Relaxed structures from a DFT study of interstitial Cl in amorphous In-Ga-Zn oxide (In:Ga:Zn = 5:1:3)

They can include metastable forms and reference structures, such as a clean host or a free molecule. Learned potentials proposed many of the starting structures, and made any amorphous part.

A periodic cell (ClGa8In40O96Zn24, charge -1), relaxed in r2SCAN:
169
Lattice="12.9703 0 0 0 12.9703 0 0 0 12.9703" pbc="T T T"
Ga 4.866 8.315 0.085
O 11.691 9.604 0.064
In 3.688 5.031 0.176
O 7.723 0.986 0.262
O 3.366 2.872 0.312
O 10.823 3.469 0.275
O 3.515 9.511 0.343
O 12.745 12.135 0.59
O 5.44 12.065 0.716
In 6.196 2.857 0.814
O 9.18 11.273 0.926
Zn 0.799 0.713 0.954
In 9.198 2.268 0.958
O 0.959 7.798 1.003
O 9.678 8.002 1.238
O 5.591 4.929 1.264
In 7.392 12.248 1.43
O 0.735 2.6 1.57
In 7.263 6.249 1.581
O 5.824 7.838 1.625
O 12.247 5.68 1.729
In 11.021 12.207 1.678
Zn 12.087 3.696 1.848
O 9.219 5.461 1.857
In 12.742 9.387 1.866
O 10.484 1.129 2.055
O 2.49 0.427 2.205
O 3.023 4.973 2.234
Zn 3.047 9.383 2.226
O 5.094 1.834 2.327
In 9.193 9.677 2.345
In 2.872 2.687 2.358
O 7.748 2.977 2.369
O 1.432 10.384 2.447
In 4.416 12.551 2.422
In 1.234 6.37 2.61
In 10.622 6.8 2.845
O 7.324 10.472 2.87
O 11.083 10.492 2.911
O 2.94 7.597 3.105
In 4.699 6.002 3.211
Zn 5.851 9.199 3.207
O 7.867 0.197 3.259
O 4.335 10.517 3.283
O 12.396 7.896 3.386
O 10.981 3.451 3.471
In 1.348 12.112 3.467
O 12.4 12.82 3.517
In 8.928 4.309 3.655
O 6.952 5.712 3.651
O 9.148 8.195 3.801
Zn 11.25 1.546 3.873
In 6.687 1.822 3.86
O 0.862 4.918 4.044
O 5.215 12.934 4.324
O 2.965 2.764 4.414
O 5.303 7.797 4.484
Zn 12.03 4.594 4.729
O 10.209 5.737 4.698
In 7.757 11.729 4.7
O 8.246 2.965 5.035
Ga 2.258 4.356 5.096
O 3.761 5.507 5.095
Ga 12.726 8.461 5.147
In 11.511 11.648 5.06
O 2.579 12.323 5.111
Zn 6.914 6.915 5.224
In 3.188 7.796 5.181
O 0.174 10.268 5.16
Cl 0.13 2.316 5.439
Ga 9.454 8.895 5.442
In 4.586 11.139 5.41
In 3.821 1.196 5.518
O 9.59 10.761 5.454
O 10.657 0.616 5.553
O 1.122 7.389 5.635
O 6.546 10.345 5.635
O 5.721 2.238 5.718
O 11.085 8.283 6.076
O 3.14 9.762 6.094
Zn 9.295 1.847 6.317
Zn 6.942 3.747 6.324
O 8.07 0.011 6.393
O 8.077 8.065 6.432
O 12.23 5.338 6.563
In 1.553 11.21 6.595
O 6.462 5.565 6.689
In 10.475 6.391 6.833
O 1.925 4.464 6.933
O 12.693 12.127 6.977
O 5.013 12.483 7.053
O 3.326 7.196 7.203
Ga 7.069 9.52 7.227
In 6.497 0.964 7.337
Zn 11.882 1.01 7.252
O 2.87 1.158 7.297
In 4.404 5.489 7.345
Zn 9.286 11.909 7.418
O 7.84 2.544 7.601
In 1.248 6.431 7.605
O 10.652 2.653 7.757
In 12.439 3.77 7.897
Zn 2.498 2.873 8.024
O 4.418 3.597 8.067
O 9.205 5.349 8.058
In 3.345 9.076 8.141
O 5.523 9.392 8.12
O 8.527 10.297 8.115
O 1.162 8.508 8.25
O 0.503 2.07 8.35
O 2.666 11.238 8.419
O 10.611 12.73 8.532
In 7.321 6.1 8.607
In 3.887 0.072 8.774
Zn 12.227 11.563 8.763
O 10.989 7.522 8.886
In 9.031 3.356 9.11
O 5.341 6.651 9.14
O 12.782 5.416 9.171
O 5.827 1.072 9.336
In 9.633 9.043 9.341
O 2.473 5.626 9.459
O 7.822 7.888 9.567
O 7.128 4.263 9.76
O 11.532 10.061 9.786
In 5.171 3.104 9.901
In 12.891 8.457 9.855
Zn 5.562 8.571 9.859
O 3.108 1.793 9.973
Zn 11.004 5.955 9.976
Ga 10.325 0.456 10.236
O 3.592 9.098 10.2
O 0.564 12.16 10.167
In 0.807 1.361 10.273
O 8.828 1.506 10.252
Zn 3.98 6.265 10.446
In 2.405 10.863 10.518
O 10.164 4.369 10.64
Ga 1.112 5.268 10.64
O 11.731 1.442 10.762
O 0.466 3.486 10.996
O 3.982 12.169 11.005
In 7.123 0.766 11.148
O 0.597 7.047 11.2
O 4.842 4.647 11.339
Zn 11.535 3.184 11.432
O 0.973 9.72 11.407
O 7.173 11.696 11.369
Zn 7.656 8.06 11.523
O 9.269 9.175 11.486
O 10.425 12.083 11.475
Zn 6.776 4.887 11.587
In 12.336 11.182 11.717
O 6.002 9.073 11.784
O 5.566 2 11.861
Zn 8.886 11.073 11.918
In 3.641 1.152 11.958
O 10.938 6.641 12.012
Zn 5.411 11.062 11.954
O 1.598 1.059 12.206
O 3.783 7.004 12.303
O 7.745 6.392 12.441
Zn 2.064 8.293 12.368
O 1.618 5.141 12.57
Ga 10.478 8.33 12.609
Zn 1.348 3.183 12.745
O 7.928 3.688 12.691
In 9.564 5.117 12.667
Zn 12.884 6.402 12.955

A periodic cell (ClGa8In40O96Zn24, charge -1), relaxed in HSE06:
169
Lattice="12.9703 0 0 0 12.9703 0 0 0 12.9703" pbc="T T T"
In 3.723 5.013 0.127
Ga 4.844 8.294 0.091
O 11.725 9.595 0.07
O 7.715 0.952 0.256
O 3.372 2.872 0.3
O 10.84 3.466 0.28
O 3.488 9.469 0.373
O 12.739 12.172 0.569
In 6.259 2.759 0.768
O 5.487 12.002 0.761
Zn 0.847 0.718 0.922
In 9.23 2.224 0.898
O 5.712 4.805 0.922
O 9.178 11.252 0.941
O 0.947 7.792 1.021
O 9.749 8.007 1.264
In 7.417 12.231 1.463
O 0.782 2.61 1.561
In 7.191 6.157 1.581
O 12.25 5.678 1.748
O 5.734 7.76 1.657
In 11.038 12.175 1.671
Zn 12.129 3.696 1.818
O 9.174 5.455 1.882
In 12.724 9.36 1.901
O 10.435 1.069 2.06
O 2.506 0.43 2.206
O 3.139 5.04 2.205
Zn 3.014 9.412 2.248
O 5.121 1.826 2.3
In 2.909 2.714 2.336
O 7.793 2.934 2.348
In 9.203 9.655 2.358
In 4.424 12.562 2.405
O 1.386 10.394 2.48
In 1.229 6.381 2.607
In 10.607 6.786 2.849
O 7.351 10.445 2.899
O 11.081 10.474 2.896
O 2.867 7.638 3.183
Zn 5.831 9.222 3.215
O 7.804 0.173 3.296
In 4.618 6.152 3.278
O 4.32 10.544 3.286
O 11.047 3.395 3.448
O 12.386 7.871 3.418
In 1.357 12.139 3.46
O 12.396 12.774 3.527
In 9.046 4.189 3.595
O 6.72 5.738 3.601
In 6.685 1.837 3.842
O 9.152 8.176 3.808
Zn 11.267 1.489 3.862
O 0.905 4.92 4.018
O 5.134 12.969 4.316
O 2.992 2.815 4.382
O 10.181 5.68 4.649
O 5.24 7.887 4.551
Zn 12.085 4.529 4.709
In 7.797 11.715 4.73
O 8.26 2.971 5.019
Ga 2.258 4.374 5.126
In 11.521 11.637 5.092
O 2.533 12.328 5.128
O 3.723 5.559 5.154
Zn 6.851 6.928 5.211
In 3.12 7.844 5.247
Ga 12.686 8.415 5.189
O 0.123 10.215 5.226
Cl 0.174 2.28 5.407
Ga 9.434 8.877 5.45
O 9.605 10.738 5.445
In 4.567 11.175 5.405
In 3.805 1.231 5.478
O 10.665 0.606 5.559
O 5.735 2.243 5.691
O 1.086 7.373 5.722
O 6.527 10.407 5.657
O 11.034 8.205 6.089
O 3.134 9.799 6.126
Zn 9.303 1.856 6.335
Zn 6.952 3.756 6.303
O 8.081 0.008 6.42
O 8.021 8.091 6.401
O 12.167 5.262 6.518
In 1.53 11.197 6.597
O 6.491 5.58 6.693
In 10.435 6.299 6.752
O 1.853 4.455 6.947
O 12.684 12.11 6.989
O 5.009 12.5 7.049
O 3.337 7.238 7.247
Ga 7.057 9.542 7.223
In 6.49 0.974 7.304
Zn 11.885 1.013 7.256
O 2.906 1.23 7.259
In 4.453 5.557 7.331
Zn 9.27 11.914 7.477
O 7.823 2.56 7.605
In 1.291 6.447 7.681
O 10.642 2.678 7.755
In 12.465 3.764 7.878
Zn 2.535 2.915 8.043
O 4.436 3.673 8.051
O 9.199 5.374 8.064
O 5.533 9.424 8.141
O 8.545 10.268 8.113
In 3.363 9.124 8.17
O 0.457 2.037 8.34
O 1.194 8.529 8.301
O 2.646 11.285 8.422
In 7.329 6.108 8.639
O 10.612 12.742 8.553
In 3.866 0.103 8.73
Zn 12.223 11.576 8.786
O 11.016 7.555 8.951
In 9.032 3.359 9.114
O 12.793 5.417 9.134
O 5.358 6.679 9.125
O 5.817 1.097 9.298
In 9.636 9.031 9.365
O 2.453 5.648 9.458
O 7.828 7.887 9.598
In 5.26 3.131 9.832
O 7.157 4.291 9.8
O 11.529 10.077 9.81
O 3.069 1.788 9.912
In 12.885 8.479 9.865
Zn 5.586 8.6 9.877
Zn 11.018 5.957 9.966
O 8.82 1.494 10.238
O 3.629 9.176 10.211
O 0.557 12.173 10.19
Ga 10.328 0.46 10.256
In 0.781 1.365 10.261
Zn 3.992 6.25 10.413
In 2.405 10.901 10.519
O 10.175 4.374 10.625
Ga 1.105 5.284 10.643
O 11.724 1.447 10.786
O 0.464 3.506 10.98
O 3.974 12.199 11.025
In 7.121 0.745 11.117
O 4.798 4.611 11.245
O 0.575 7.051 11.198
O 7.179 11.691 11.33
Zn 11.538 3.201 11.42
O 0.988 9.737 11.395
O 9.281 9.164 11.511
O 10.426 12.086 11.489
Zn 7.668 8.041 11.557
Zn 6.721 4.848 11.694
In 12.338 11.178 11.725
O 5.582 1.981 11.819
O 6.01 9.06 11.827
In 3.637 1.208 11.879
Zn 8.886 11.068 11.927
O 10.937 6.623 12.044
Zn 5.422 11.076 11.954
O 1.61 1.097 12.172
O 3.794 6.988 12.27
Zn 2.05 8.302 12.375
O 7.763 6.372 12.473
O 8.019 3.615 12.645
O 1.634 5.146 12.564
Ga 10.504 8.326 12.618
Zn 1.368 3.192 12.722
In 9.56 5.104 12.67
Zn 12.881 6.399 12.961
